Relaxed point defects in Cu2MgSiSe2S2 (C2)

Each is one defect in a periodic cell, named by the atoms that it adds and removes. Nearby atoms may have rearranged, and its site needn't be the most stable one. Unless it was free, the lattice is the bulk crystal's, which may come from another functional.

One interstitial Mg atom (Cu12Mg7S12Se12Si6, charge +1, atomic moments summing to 0.6 μB), loosely relaxed in r2SCAN:
49
Lattice="3.4048 -8.2937 4.9269 3.4048 8.2937 4.9269 -5.0302 0 9.8736" pbc="T T T"
S 0.501 -1.287 1.99
Cu 1.16 2.778 3.492
Cu 1.203 -2.762 3.588
Se -0.582 1.217 4.216
Mg 2.593 -5.555 4.878
Mg 3.414 -0.002 4.953
Se 1.544 3.958 5.607
Se 1.485 -1.553 5.657
Cu -0.248 0.038 6.299
S 3.827 -4.167 6.721
S -2.053 -1.198 6.932
S 3.922 1.464 6.865
Si 2.153 -2.897 7.371
Si 2.208 2.663 7.363
Si 2.138 8.092 7.488
S 0.445 -4.07 7.936
S 0.547 1.42 7.91
Cu 4.539 -0.049 8.402
Cu -1.342 -2.73 8.487
Cu -1.253 2.587 8.552
Se 2.897 -1.696 9.148
Se -3.381 1.358 9.235
Se 2.878 3.93 9.164
Mg 0.946 -5.495 9.916
Mg 1.184 0.109 9.87
Mg 1.022 5.541 9.993
Se -0.975 -1.151 10.278
Se -0.926 3.951 10.619
Se 4.602 0.916 10.656
Cu -2.807 0.086 11.23
Cu 3.196 -2.839 11.315
Cu 3.154 2.775 11.285
S 1.422 -4.116 11.902
S 1.381 1.465 11.929
Si -0.396 -2.665 11.972
Si -0.376 8.272 12.33
Si -0.34 2.628 12.439
S -2.055 -4.041 12.868
S -2.07 1.465 12.891
S 3.866 -1.425 12.966
Cu 2.093 -0.082 13.473
Se 0.273 -1.576 14.049
Se 0.335 4.009 14.134
Mg 0.104 -4.254 14.196
Mg -1.583 5.569 14.847
Se 2.401 1.24 15.485
Cu 0.687 2.776 16.224
Cu 0.715 -2.763 16.278
S 1.363 -1.269 17.821

One interstitial Si atom (Cu12Mg6S12Se12Si7, charge +4), relaxed in r2SCAN:
49
Lattice="3.4048 -8.2937 4.9269 3.4048 8.2937 4.9269 -5.0302 0 9.8736" pbc="T T T"
S 0.524 -1.322 1.958
Cu 1.188 -2.829 3.528
Cu 1.331 3.033 3.538
Se -0.755 1.296 4.172
Mg 3.361 -5.491 4.915
Mg 3.389 -0.005 4.915
Mg 3.381 5.556 4.926
Se 1.442 -1.542 5.564
Se 1.471 4.025 5.681
Cu -0.288 -0.019 6.24
S -2.202 -1.282 6.761
S 3.903 1.469 6.801
S 3.767 -4.064 6.865
Si 2.249 8.18 7.191
Si 2.161 2.609 7.348
Si 2.092 -2.806 7.36
S 0.354 -4.001 7.776
S 0.426 1.435 7.854
Cu 4.51 0.007 8.408
Cu -1.335 2.709 8.477
Cu -1.333 -2.778 8.592
Se 2.769 -1.522 9.134
Se 2.899 3.86 9.107
Se -3.117 1.213 9.222
Mg 0.857 -5.06 9.857
Mg 0.89 0.075 9.867
Mg 0.917 5.104 9.923
Se 4.837 1.185 10.499
Se -1.013 -1.503 10.585
Se -1.122 3.855 10.597
Cu 3.104 -2.766 11.163
Cu 3.069 2.705 11.224
Cu -2.764 0.015 11.291
S 1.39 -3.998 11.928
S 1.332 1.426 11.893
Si -0.342 -2.801 12.356
Si -0.41 2.607 12.372
Si -0.528 8.198 12.54
S -2.025 -4.049 12.839
S -2.156 1.472 12.907
S 3.961 -1.333 12.968
Cu 2.082 -0.043 13.514
Se 0.268 4.04 14.033
Se 0.307 -1.549 14.159
Si 4.263 -0.018 14.788
Se 2.466 1.306 15.561
Cu 0.572 -2.867 16.181
Cu 0.426 3.024 16.167
S 1.22 -1.337 17.751

One interstitial Si atom (Cu12Mg6S12Se12Si7, charge +2), loosely relaxed in r2SCAN:
49
Lattice="3.4048 -8.2937 4.9269 3.4048 8.2937 4.9269 -5.0302 0 9.8736" pbc="T T T"
S 0.374 -1.347 1.991
Si 0.676 1.601 2.128
Cu 1.58 3.263 3.519
Cu 1.087 -2.777 3.593
Se -0.642 1.123 4.185
Mg 3.464 -0.024 5.089
Se 1.474 -1.529 5.624
Se 1.498 4.107 5.697
Cu -0.235 -0.017 6.363
S 3.79 -3.957 6.822
S -2.057 -1.277 6.839
S 3.889 1.539 6.906
Si 2.068 -2.776 7.431
Si 2.152 2.695 7.401
S 0.396 -4.015 7.916
S 0.405 1.531 7.867
Cu -1.384 -2.691 8.474
Cu 4.565 0.033 8.468
Cu -1.415 2.768 8.452
Se -3.151 1.207 9.11
Se 2.775 -1.483 9.159
Se 2.767 3.983 9.186
Mg 0.852 0.098 9.824
Mg 0.867 -5.434 9.851
Mg 0.831 5.517 9.888
Se -1.055 -1.483 10.565
Se 4.798 1.177 10.586
Se -1.079 3.934 10.565
Cu 3.026 -2.742 11.189
Cu -2.811 -0.031 11.326
Cu 3.123 2.79 11.259
S 1.288 -4.037 11.811
S 1.346 1.47 11.814
Si -0.408 -2.823 12.318
Si 5.374 -0.235 12.315
Si -0.298 2.718 12.317
Si -0.371 8.207 12.26
S -2.154 -3.988 12.766
S 3.693 -1.365 12.863
S -2 1.491 13.001
Cu 1.954 0.005 13.426
Se 0.265 -1.572 14.105
Se 0.308 4.013 14.075
Mg -1.734 -5.472 14.614
Mg -1.588 5.607 14.739
Se 2.398 1.24 15.445
Cu 0.661 2.769 16.125
Cu 0.645 -2.784 16.202
S 1.311 -1.256 17.739

One interstitial Si atom (Cu12Mg6S12Se12Si7, charge +3, atomic moments summing to 0.7 μB), relaxed in r2SCAN:
49
Lattice="3.4048 -8.2937 4.9269 3.4048 8.2937 4.9269 -5.0302 0 9.8736" pbc="T T T"
S 0.508 -1.325 1.934
Cu 1.14 -2.815 3.537
Cu 1.277 2.945 3.505
Se -0.647 1.342 4.094
Mg 3.382 -5.481 4.921
Mg 3.388 -0.011 4.924
Mg 3.386 5.529 4.922
Se 1.419 -1.533 5.576
Se 1.468 3.986 5.645
Cu -0.372 -0.007 6.205
S 3.871 1.465 6.825
S 3.793 -4.028 6.851
S -2.168 -1.358 6.943
Si 2.224 8.181 7.189
Si 2.092 -2.809 7.358
Si 2.133 2.617 7.356
S 0.374 -4.016 7.814
S 0.401 1.433 7.848
Cu 4.501 -0.004 8.422
Cu -1.344 2.726 8.496
Cu -1.351 -2.784 8.596
Se 2.75 -1.521 9.126
Se 2.832 3.893 9.118
Se -3.113 1.221 9.234
Mg 0.872 -5.167 9.863
Mg 0.877 0.079 9.864
Mg 0.874 5.265 9.867
Se 4.855 1.211 10.482
Se -1.002 -1.515 10.597
Se -1.088 3.892 10.604
Cu 3.112 -2.781 11.135
Cu 3.1 2.725 11.225
Cu -2.76 -0.001 11.286
S 1.379 -4.012 11.909
S 1.353 1.436 11.879
Si -0.343 -2.806 12.363
Si -0.384 2.616 12.366
Si -0.481 8.178 12.536
S 3.918 -1.361 12.787
S -2.046 -4.02 12.871
S -2.119 1.458 12.892
Cu 2.127 -0.006 13.522
Se 0.328 -1.53 14.144
Se 0.279 3.989 14.076
Si 4.283 -0.014 14.791
Se 2.397 1.337 15.627
Cu 0.602 -2.823 16.179
Cu 0.481 2.947 16.216
S 1.235 -1.328 17.782

One interstitial Si atom (Cu12Mg6S12Se12Si7, charge +1, atomic moments summing to 0.5 μB), loosely relaxed in r2SCAN:
49
Lattice="3.4048 -8.2937 4.9269 3.4048 8.2937 4.9269 -5.0302 0 9.8736" pbc="T T T"
Si 0.709 1.462 1.829
S 0.471 -1.472 1.969
Si -1.147 -0.013 2.433
Cu 1.145 -2.836 3.639
Cu 1.022 2.792 3.707
Se -0.707 1.227 4.402
Mg 3.307 -5.281 4.824
Mg 3.437 -0.009 5.031
Se 1.464 -1.517 5.644
Se 1.479 4.048 5.665
Cu -0.279 -0.031 6.415
S -2.091 -1.328 6.847
S 3.792 -3.926 6.934
S 3.85 1.531 6.885
Si 2.122 2.696 7.401
Si 2.082 -2.75 7.462
S 0.404 -4.009 7.926
S 0.399 1.518 7.915
Cu -1.42 -2.758 8.463
Cu 4.54 0.044 8.458
Cu -1.414 2.783 8.49
Se -3.171 1.21 9.09
Se 2.783 -1.467 9.206
Se 2.74 3.996 9.173
Mg 0.811 5.585 9.796
Mg 0.81 -5.412 9.897
Mg 0.911 0.131 9.864
Se -0.951 -1.526 10.506
Se 4.809 1.286 10.509
Se -1.088 3.976 10.573
Cu -2.741 -0.16 11.216
Cu 3.147 -2.692 11.274
Cu 3.109 2.821 11.253
S 1.363 -4.005 11.829
S 1.338 1.51 11.837
Si -0.345 -2.806 12.308
Si -0.361 2.708 12.322
Si -0.389 8.18 12.255
S -2.091 -3.981 12.73
S 3.902 -1.204 12.808
S -2.048 1.44 12.921
Cu 2.067 0.001 13.378
Se 0.302 -1.527 14.081
Se 0.254 3.992 14.088
Mg -1.652 5.569 14.724
Se 2.356 1.222 15.454
Cu 0.633 2.756 16.138
Cu 0.591 -2.748 16.171
S 1.283 -1.257 17.743

S in place of one Cu atom (Cu11Mg6S13Se12Si6, charge +1), relaxed in r2SCAN:
48
Lattice="3.4048 -8.2937 4.9269 3.4048 8.2937 4.9269 -5.0302 0 9.8736" pbc="T T T"
S 0.313 -1.414 1.922
Cu 1.107 -2.869 3.48
Cu 1.122 2.474 3.598
Se -0.744 1.137 4.258
Mg 3.288 -0.075 4.882
Se 1.462 -1.675 5.594
Se 1.436 3.938 5.581
Cu -0.243 -0.093 6.272
S -2.076 -1.324 6.799
S 3.844 1.436 6.837
S 3.894 -4.134 6.904
Si 2.088 8.132 7.317
Si 2.182 -2.901 7.376
Si 2.126 2.617 7.351
S 0.4 1.436 7.842
S 0.437 -4.037 7.908
Cu -1.441 2.699 8.406
Cu -1.21 -2.561 8.517
Cu 4.551 -0.001 8.457
Se 2.783 -1.536 9.106
Se -3.069 1.089 9.121
Se 2.754 3.93 9.112
Mg 0.891 5.593 9.732
Mg 0.824 0.014 9.815
Mg 0.83 -5.438 9.881
Se 4.96 1.224 10.514
Se -1.01 4.014 10.46
Se -1.107 -1.441 10.651
Cu 3.129 -2.772 11.155
Cu 3.243 2.763 11.211
S 1.425 1.513 11.74
S 1.328 -4.028 11.813
Si -0.061 2.955 12.21
Si -0.398 -2.835 12.306
Si -0.362 8.217 12.263
S -2.898 0.634 12.473
S -2.072 -4.092 12.839
S 3.727 -1.271 12.758
Cu 1.958 0.016 13.37
S -1.598 2.002 13.354
Se 0.247 -1.542 14.085
Se 0.462 4.152 14.088
Mg -1.652 5.565 14.693
Mg -1.491 -5.554 14.752
Se 2.365 1.222 15.421
Cu 0.612 -2.79 16.15
Cu 0.624 2.75 16.158
S 1.311 -1.275 17.691

S in place of one Mg atom (Cu12Mg5S13Se12Si6, charge -2), loosely relaxed in r2SCAN:
48
Lattice="3.4048 -8.2937 4.9269 3.4048 8.2937 4.9269 -5.0302 0 9.8736" pbc="T T T"
S 0.335 -1.329 2.05
Cu 1.244 -2.781 3.561
Cu 1.06 2.807 3.55
Se -0.647 1.199 4.285
Mg 3.404 0.032 4.933
Mg 3.401 5.624 4.928
Se 1.525 3.989 5.649
Se 1.533 -1.549 5.651
Cu -0.174 -0.008 6.335
S -1.95 -1.41 6.765
S 3.801 -4.044 6.888
S 3.952 1.486 6.865
Si 2.241 2.675 7.396
Si 2.222 -2.821 7.459
Si 1.995 8.121 7.525
S 0.511 1.509 7.904
S 0.44 -3.963 7.988
Cu -1.274 2.897 8.337
Cu 5.293 0.529 8.452
Cu -1.367 -2.7 8.564
Se -2.747 1.106 8.904
Se 2.876 -1.431 9.134
Se 2.879 3.949 9.184
Mg 0.889 -5.466 9.864
Mg 0.887 0.008 9.864
Mg 0.884 5.384 9.86
Se -1.108 3.947 10.544
Se -1.103 -1.434 10.591
Se 4.532 1.11 10.812
Cu 3.152 -2.697 11.16
Cu -3.506 0.519 11.296
Cu 3.053 2.888 11.387
S 1.34 -3.956 11.736
S 1.264 1.509 11.824
Si -0.221 8.117 12.191
Si -0.446 -2.82 12.271
Si -0.464 2.676 12.334
S -2.02 -4.047 12.843
S -2.169 1.484 12.873
S 3.725 -1.406 12.96
Cu 1.95 -0.007 13.391
Se 0.242 -1.547 14.078
Se 0.248 3.993 14.077
S -1.59 -6.775 14.79
Se 2.42 1.2 15.439
Cu 0.537 -2.778 16.173
Cu 0.72 2.809 16.177
S 1.439 -1.323 17.682

S in place of one Mg atom (Cu12Mg5S13Se12Si6, charge -4), loosely relaxed in r2SCAN:
48
Lattice="3.4048 -8.2937 4.9269 3.4048 8.2937 4.9269 -5.0302 0 9.8736" pbc="T T T"
S 0.318 -1.396 1.752
Cu 1.247 2.551 3.586
Se -0.602 1.138 4.136
Cu 1.599 -3.391 4.186
Mg 2.892 5.637 4.645
Mg 3.386 0.059 4.918
S 2.909 -4.447 5.68
Se 1.541 -1.455 5.673
Se 1.436 3.828 5.818
Cu -0.216 0.028 6.298
S -2.04 -1.226 6.877
S 3.872 1.48 6.894
Si 2.516 -3.107 7.21
Si 2.082 8.102 7.266
Si 2.144 2.626 7.543
S 4.646 -3.602 7.898
S 0.496 -3.98 7.954
S 0.407 1.429 7.997
Cu -1.453 2.708 8.385
Cu -1.376 -2.769 8.482
Cu 4.558 -0.05 8.488
Se 2.731 -1.488 9.135
Se -3.31 1.395 9.106
Se 2.824 3.93 9.276
Mg 1.009 -5.445 9.769
Mg 0.985 0.082 9.943
Mg 0.965 5.552 9.927
Se -0.944 3.934 10.448
Se -1 -1.408 10.458
Se 4.743 1.096 10.579
Cu -2.957 -0.034 11.023
Cu 3.167 -2.696 11.152
Cu 3.196 2.754 11.408
S 1.369 -4.013 11.741
S 1.354 1.514 11.901
Si -0.439 -2.868 12.145
Si -0.302 -8.209 12.29
Si -0.411 2.674 12.28
S -2.101 -4.029 12.387
S -2.044 1.352 12.727
S 3.82 -1.398 12.901
Cu 1.987 -0.113 13.4
Se 0.194 -1.606 14.004
Se 0.061 4.102 13.982
Se 2.487 1.282 15.332
Cu 0.584 2.684 15.868
Cu 0.72 -2.83 15.99
S 1.387 -1.095 17.524

S in place of one Mg atom (Cu12Mg5S13Se12Si6, charge -1, atomic moments summing to 0.8 μB), relaxed in r2SCAN:
48
Lattice="3.4048 -8.2937 4.9269 3.4048 8.2937 4.9269 -5.0302 0 9.8736" pbc="T T T"
S 0.357 -1.29 2.011
Cu 1.247 -2.753 3.54
Cu 1.084 2.797 3.558
Se -0.636 1.2 4.292
Mg 3.405 0.014 4.934
Mg 3.401 5.581 4.928
Se 1.528 -1.558 5.653
Se 1.52 3.968 5.657
Cu -0.176 -0.016 6.347
S -1.96 -1.405 6.784
S 3.818 -4.054 6.891
S 3.941 1.469 6.883
Si 2.227 2.667 7.409
Si 2.224 -2.837 7.452
Si 2.014 8.117 7.55
S 0.498 1.495 7.92
S 0.443 -3.979 7.975
Cu -1.253 2.908 8.373
Cu 5.306 0.563 8.529
Cu -1.361 -2.716 8.562
Se -2.781 1.117 8.909
Se 2.877 -1.45 9.135
Se 2.882 3.973 9.165
Mg 0.889 -5.464 9.862
Mg 0.889 -0.023 9.865
Mg 0.884 5.399 9.862
Se -1.101 -1.451 10.593
Se -1.11 3.97 10.563
Se 4.56 1.121 10.812
Cu 3.144 -2.716 11.163
Cu -3.517 0.558 11.217
Cu 3.031 2.9 11.352
S 1.336 -3.975 11.749
S 1.277 1.495 11.809
Si -0.239 8.111 12.167
Si -0.448 -2.836 12.278
Si -0.451 2.667 12.321
S -2.04 -4.056 12.838
S 3.737 -1.404 12.942
S -2.159 1.468 12.858
Cu 1.954 -0.016 13.377
Se 0.249 -1.556 14.075
Se 0.254 3.972 14.07
S -1.596 -6.658 14.788
Se 2.41 1.2 15.432
Cu 0.532 -2.752 16.19
Cu 0.695 2.797 16.168
S 1.42 -1.288 17.718

S in place of one Mg atom (Cu12Mg5S13Se12Si6, charge -3, atomic moments summing to 0.8 μB), relaxed in r2SCAN:
48
Lattice="3.4048 -8.2937 4.9269 3.4048 8.2937 4.9269 -5.0302 0 9.8736" pbc="T T T"
S 0.36 -1.48 1.841
Cu 1.255 2.498 3.579
Cu 1.569 -3.014 3.971
Se -0.605 1.118 4.17
Mg 2.9 5.565 4.649
S 2.77 -4.21 5.461
Se 1.52 -1.361 5.713
Se 1.416 3.787 5.775
Cu -0.295 0.062 6.335
S -2.065 -1.258 6.891
S 3.865 1.462 6.933
Si 2.462 -3.052 7.211
Si 2.12 8.064 7.317
Si -3.731 0.044 7.394
Si 2.141 2.63 7.539
S 4.528 -3.692 7.779
S 0.519 -3.993 7.941
S 0.401 1.441 8.01
Cu -1.482 2.676 8.407
Cu -1.368 -2.796 8.483
Cu 4.561 -0.022 8.59
Se 2.749 -1.484 9.149
Se -3.321 1.353 9.135
Se 2.839 3.944 9.257
Mg 0.988 -5.466 9.783
Mg 0.977 0.077 9.941
Mg 0.945 5.538 9.913
Se -0.989 -1.429 10.456
Se -0.956 3.922 10.455
Se 4.951 1.154 10.627
Cu -2.959 -0.09 11.049
Cu 3.167 -2.737 11.145
Cu 3.264 2.72 11.363
S 1.357 -4.035 11.755
S 1.402 1.512 11.882
Si -0.421 -2.861 12.153
Si -0.38 2.657 12.267
S -2.114 -4.031 12.357
S -2.015 1.332 12.719
S 3.821 -1.405 12.877
Cu 2.004 -0.105 13.399
Se 0.217 -1.614 14.012
Se 0.078 4.073 13.982
Mg -1.589 0.083 14.794
Se 2.469 1.255 15.368
Cu 0.551 2.647 15.879
Cu 0.781 -2.777 16.038
S 1.35 -1.127 17.582

S in place of one Si atom (Cu12Mg6S13Se12Si5, charge +2), relaxed in r2SCAN:
48
Lattice="3.4048 -8.2937 4.9269 3.4048 8.2937 4.9269 -5.0302 0 9.8736" pbc="T T T"
S 0.474 -1.275 1.938
Cu 1.19 2.789 3.536
Cu 1.168 -2.689 3.584
Se -0.585 1.243 4.199
Mg 3.356 0.034 4.926
Mg 3.398 5.569 4.922
Se 1.321 -1.503 5.598
Se 1.491 3.984 5.643
Cu -0.299 0.091 6.282
S 4.019 -4.066 6.881
S -2.065 -1.27 6.891
S 3.861 1.481 6.869
S 2.147 -2.978 7.398
Si 2.149 2.676 7.399
Si 2.145 8.172 7.395
S 0.275 -4.056 7.908
S 0.441 1.482 7.931
Cu -1.451 -2.775 8.513
Cu 4.578 0.071 8.506
Cu -1.384 2.757 8.465
Se 2.962 -1.529 9.19
Se -3.127 1.23 9.163
Se 2.803 3.988 9.151
Mg 0.871 -5.485 9.9
Mg 0.942 0.032 9.869
Mg 0.895 5.573 9.868
Se -1.01 3.966 10.548
Se -0.993 -1.527 10.558
Se 4.872 1.233 10.582
Cu 3.13 -2.711 11.22
Cu -2.758 0.001 11.222
Cu 3.123 2.782 11.261
S 1.355 -4.03 11.827
S 1.353 1.478 11.836
Si -0.369 -2.833 12.331
Si -0.368 2.674 12.331
Si -0.372 8.223 12.332
S -2.097 -4.021 12.835
S 3.821 -1.277 12.849
S -2.082 1.473 12.829
Cu 2.022 0 13.437
Se 0.258 -1.53 14.106
Se 0.274 3.966 14.114
Mg -1.622 -5.483 14.759
Se 2.378 1.225 15.499
Cu 0.712 -2.785 16.151
Cu 0.65 2.759 16.202
S 1.327 -1.276 17.773

S in place of one Si atom (Cu12Mg6S13Se12Si5, charge +1, atomic moments summing to 0.8 μB), relaxed in r2SCAN:
48
Lattice="3.4048 -8.2937 4.9269 3.4048 8.2937 4.9269 -5.0302 0 9.8736" pbc="T T T"
S 0.451 -1.266 1.915
Cu 1.209 2.768 3.541
Cu 1.152 -2.683 3.55
Se -0.601 1.265 4.204
Mg 3.363 0.017 4.932
Mg 3.358 5.569 4.91
Se 1.349 -1.485 5.565
Se 1.476 3.974 5.649
Cu -0.293 0.081 6.275
S 4.077 -4.095 6.862
S -2.067 -1.256 6.9
S 3.856 1.475 6.868
S 2.142 -3.008 7.398
Si 2.148 2.669 7.399
Si 2.145 8.204 7.395
S 0.22 -4.087 7.933
S 0.44 1.475 7.926
Cu -1.477 -2.764 8.518
Cu 4.578 0.07 8.513
Cu -1.367 2.767 8.471
Se 2.819 3.981 9.144
Se 2.936 -1.498 9.222
Se -3.119 1.239 9.164
Mg 0.86 -5.474 9.886
Mg 0.932 0.019 9.861
Mg 0.933 5.573 9.881
Se -1 -1.535 10.564
Se 4.888 1.259 10.579
Se -0.974 3.968 10.553
Cu 3.144 -2.699 11.241
Cu -2.762 -0.001 11.22
Cu 3.102 2.77 11.255
S 1.356 -4.029 11.824
S 1.341 1.455 11.828
Si -0.37 -2.844 12.333
Si -0.367 2.658 12.332
Si -0.372 8.234 12.333
S -2.098 -4.026 12.839
S -2.068 1.448 12.837
S 3.842 -1.271 12.871
Cu 2.028 -0.001 13.439
Se 0.266 -1.535 14.099
Se 0.236 3.968 14.11
Mg -1.606 -5.469 14.779
Se 2.374 1.234 15.499
Cu 0.739 -2.769 16.146
Cu 0.632 2.767 16.194
S 1.328 -1.261 17.765

Se in place of one Cu atom (Cu11Mg6S12Se13Si6, charge +1), loosely relaxed in r2SCAN:
48
Lattice="3.4048 -8.2937 4.9269 3.4048 8.2937 4.9269 -5.0302 0 9.8736" pbc="T T T"
S 0.252 -1.5 1.915
Cu 1.098 -2.878 3.532
Cu 1.161 2.471 3.582
Se -0.682 1.115 4.228
Mg 3.365 -0.066 4.957
Se 1.491 -1.651 5.61
Se 1.433 3.938 5.577
Cu -0.221 -0.079 6.29
S -2.067 -1.306 6.785
S 3.899 -4.126 6.924
S 3.863 1.478 6.857
Si 2.066 8.124 7.315
Si 2.186 -2.888 7.389
Si 2.133 2.641 7.36
S 0.401 1.465 7.842
S 0.441 -4.023 7.929
Cu -1.436 2.74 8.392
Cu -1.23 -2.559 8.5
Cu 4.54 0.022 8.466
Se 2.773 -1.51 9.116
Se -3.069 1.121 9.074
Se 2.743 3.932 9.141
Mg 0.881 5.589 9.74
Mg 0.82 0.055 9.816
Mg 0.878 -5.457 9.873
Se 4.96 1.233 10.528
Se -1.016 4.01 10.479
Se -1.127 -1.434 10.659
Cu 3.126 -2.766 11.147
Cu 3.238 2.773 11.248
S 1.313 -4.004 11.795
S 1.414 1.516 11.75
Si -0.083 2.942 12.241
Si -0.36 8.23 12.231
Si -0.411 -2.839 12.339
Se -2.948 0.376 12.328
S -2.086 -4.085 12.849
S 3.721 -1.275 12.761
S -1.629 1.928 13.317
Cu 1.959 0.023 13.367
Se 0.275 -1.553 14.097
Se 0.456 4.166 14.093
Mg -1.68 5.537 14.626
Mg -1.49 -5.541 14.765
Se 2.376 1.24 15.399
Cu 0.642 2.77 16.141
Cu 0.62 -2.789 16.171
S 1.304 -1.24 17.681

Se in place of one Mg atom (Cu12Mg5S12Se13Si6, charge -2), loosely relaxed in r2SCAN:
48
Lattice="3.4048 -8.2937 4.9269 3.4048 8.2937 4.9269 -5.0302 0 9.8736" pbc="T T T"
S 0.375 -1.234 1.971
Cu 1.238 -2.71 3.47
Cu 1.076 2.873 3.56
Se -0.591 1.221 4.292
Se 2.928 -6.747 4.924
Mg 3.342 0.037 4.86
Mg 3.329 5.69 4.902
Se 1.518 -1.557 5.633
Se 1.488 4.027 5.66
Cu -0.135 0.028 6.355
S 3.884 1.524 6.729
S -1.93 -1.323 6.814
S 3.825 -4.041 6.852
Si -3.636 -0.124 7.314
Si 2.261 -2.804 7.434
Si 2.217 2.696 7.381
Si 2.004 8.141 7.568
S 0.521 1.508 7.945
S 0.475 -3.908 8.034
Cu 5.171 0.403 8.157
Cu -1.315 2.816 8.339
Cu -1.408 -2.707 8.539
Se -2.934 1.189 9.005
Se 2.965 -1.415 9.107
Se 2.933 3.951 9.164
Mg 0.936 -5.455 9.874
Mg 1.065 0.096 9.928
Mg 0.97 5.378 9.97
Se -0.961 -1.398 10.531
Se -1.058 3.942 10.522
Se 4.234 1.046 10.988
Cu 3.151 -2.638 11.194
Cu -2.827 0.048 11.194
Cu 2.979 3.041 11.424
S 1.37 -3.948 11.761
S 1.252 1.568 11.92
Si -0.41 -2.8 12.261
Si -0.49 2.723 12.364
S -2.015 -3.993 12.795
S -2.198 1.523 12.837
S 3.788 -1.46 13.048
Cu 2.01 -0.036 13.419
Se 0.229 -1.509 14.056
Se 0.204 4.06 14.103
Se 2.448 1.235 15.445
Cu 0.565 -2.824 16.072
Cu 0.728 2.812 16.159
S 1.463 -1.369 17.583

Se in place of one Mg atom (Cu12Mg5S12Se13Si6, charge -4), relaxed in r2SCAN:
48
Lattice="3.4048 -8.2937 4.9269 3.4048 8.2937 4.9269 -5.0302 0 9.8736" pbc="T T T"
S 0.311 -1.308 1.738
Cu 1.227 2.608 3.616
Cu 1.608 -3.409 4.179
Se -0.591 1.142 4.155
Mg 2.959 5.688 4.635
Se 2.99 -4.674 5.651
Se 1.62 -1.511 5.689
Se 1.47 3.882 5.829
Cu -0.132 0.001 6.303
S -1.994 -1.211 6.873
S 3.897 1.511 6.906
Si 2.559 -3.112 7.287
Si -3.682 0.077 7.371
Si 2.167 2.662 7.544
S 4.708 -3.548 7.886
S 0.516 -3.975 7.966
S 0.452 1.442 7.985
Cu 4.623 -0.053 8.436
Cu -1.399 2.734 8.374
Cu -1.358 -2.745 8.495
Se 2.772 -1.504 9.135
Se -3.259 1.412 9.078
Se 2.808 3.968 9.3
Mg 1.027 -5.434 9.787
Mg 1.104 0.146 9.957
Mg 0.909 5.544 9.981
Se -0.921 -1.307 10.421
Se -1.005 3.933 10.473
Se 4.512 1 10.609
Cu -2.919 0.022 11.028
Cu 3.162 -2.689 11.184
Cu 3.138 2.811 11.429
S 1.345 -3.986 11.74
S 1.327 1.524 11.962
Si -0.436 -2.776 12.12
Si 5.452 -0.174 12.221
S -2.21 -3.812 12.253
Si -0.445 2.681 12.299
S -2.068 1.361 12.779
S 3.815 -1.408 12.952
Cu 1.995 -0.105 13.464
Se 0.221 -1.648 14.036
Se 0.082 4.106 13.989
Mg -1.587 0.051 14.819
Se 2.513 1.315 15.364
Cu 0.073 -3.547 15.528
Cu 0.626 2.694 15.921
S 1.432 -1.098 17.506

Se in place of one Mg atom (Cu12Mg5S12Se13Si6, charge -1, atomic moments summing to 0.7 μB), relaxed in r2SCAN:
48
Lattice="3.4048 -8.2937 4.9269 3.4048 8.2937 4.9269 -5.0302 0 9.8736" pbc="T T T"
S 0.384 -1.246 1.941
Cu 1.224 -2.69 3.498
Cu 1.093 2.849 3.54
Se -0.613 1.224 4.253
Se 3.22 -6.535 4.88
Mg 3.372 0.034 4.906
Mg 3.347 5.611 4.909
Se 1.503 -1.542 5.638
Se 1.477 4 5.648
Cu -0.179 0.027 6.331
S -1.965 -1.338 6.81
S 3.895 1.511 6.819
S 3.829 -4.019 6.868
Si 2.216 -2.823 7.428
Si 2.194 2.696 7.386
Si 2.03 8.132 7.527
S 0.483 1.509 7.927
S 0.449 -3.977 7.967
Cu 5.156 0.514 8.439
Cu -1.298 2.865 8.416
Cu -1.374 -2.727 8.516
Se -2.875 1.128 9.018
Se 2.894 -1.456 9.116
Se 2.89 3.984 9.144
Mg 0.912 -5.455 9.863
Mg 0.993 0.06 9.88
Mg 0.925 5.421 9.91
Se -0.982 -1.446 10.534
Se -1.078 3.987 10.566
Se 4.395 1.033 10.817
Cu 3.122 -2.684 11.187
Cu -2.803 0.017 11.25
Cu 3.012 2.94 11.331
S 1.344 -3.982 11.776
S 1.273 1.531 11.859
Si -0.259 8.157 12.213
Si -0.413 -2.812 12.287
Si -0.455 2.702 12.35
S -2.054 -3.98 12.785
S -2.161 1.507 12.857
S 3.773 -1.411 12.974
Cu 1.999 -0.008 13.404
Se 0.249 -1.519 14.072
Se 0.237 4.034 14.083
Se 2.419 1.237 15.454
Cu 0.683 2.825 16.148
Cu 0.557 -2.743 16.165
S 1.398 -1.272 17.695

Se in place of one Mg atom (Cu12Mg5S12Se13Si6, charge -3, atomic moments summing to 0.8 μB), relaxed in r2SCAN:
48
Lattice="3.4048 -8.2937 4.9269 3.4048 8.2937 4.9269 -5.0302 0 9.8736" pbc="T T T"
S 0.351 -1.376 1.794
Cu 1.257 2.595 3.664
Cu 1.559 -3.199 4.067
Se -0.565 1.14 4.184
Mg 2.971 5.668 4.638
Se 2.912 -4.514 5.523
Se 1.611 -1.464 5.723
Se 1.477 3.885 5.814
Cu -0.18 0.008 6.326
S -2.024 -1.234 6.868
S 3.893 1.5 6.933
Si 2.507 -3.06 7.333
Si 2.118 8.11 7.328
Si -3.713 0.051 7.382
Si 2.169 2.661 7.537
S 4.618 -3.583 7.869
S 0.529 -3.99 7.965
S 0.431 1.462 7.973
Cu -1.433 2.717 8.383
Cu -1.36 -2.764 8.472
Cu 4.62 -0.032 8.52
Se -3.268 1.374 9.101
Se 2.763 -1.447 9.179
Se 2.803 3.973 9.294
Mg 1.015 -5.463 9.8
Mg 0.989 0.132 9.93
Mg 0.881 5.557 9.938
Se -0.974 -1.365 10.424
Se -1.026 3.927 10.473
Se 4.778 1.115 10.622
Cu -2.928 -0.01 11.056
Cu 3.172 -2.695 11.179
Cu 3.184 2.756 11.405
S 1.366 -3.999 11.736
S 1.352 1.513 11.918
Si -0.411 -2.802 12.115
S -2.137 -3.922 12.307
Si -0.423 2.674 12.292
S -2.047 1.356 12.778
S 3.829 -1.373 12.906
Cu 1.999 -0.096 13.445
Se 0.237 -1.655 14.022
Se 0.096 4.095 13.983
Mg -1.551 0.064 14.824
Se 2.493 1.289 15.368
Cu 0.075 -3.565 15.528
Cu 0.596 2.679 15.894
S 1.391 -1.118 17.518
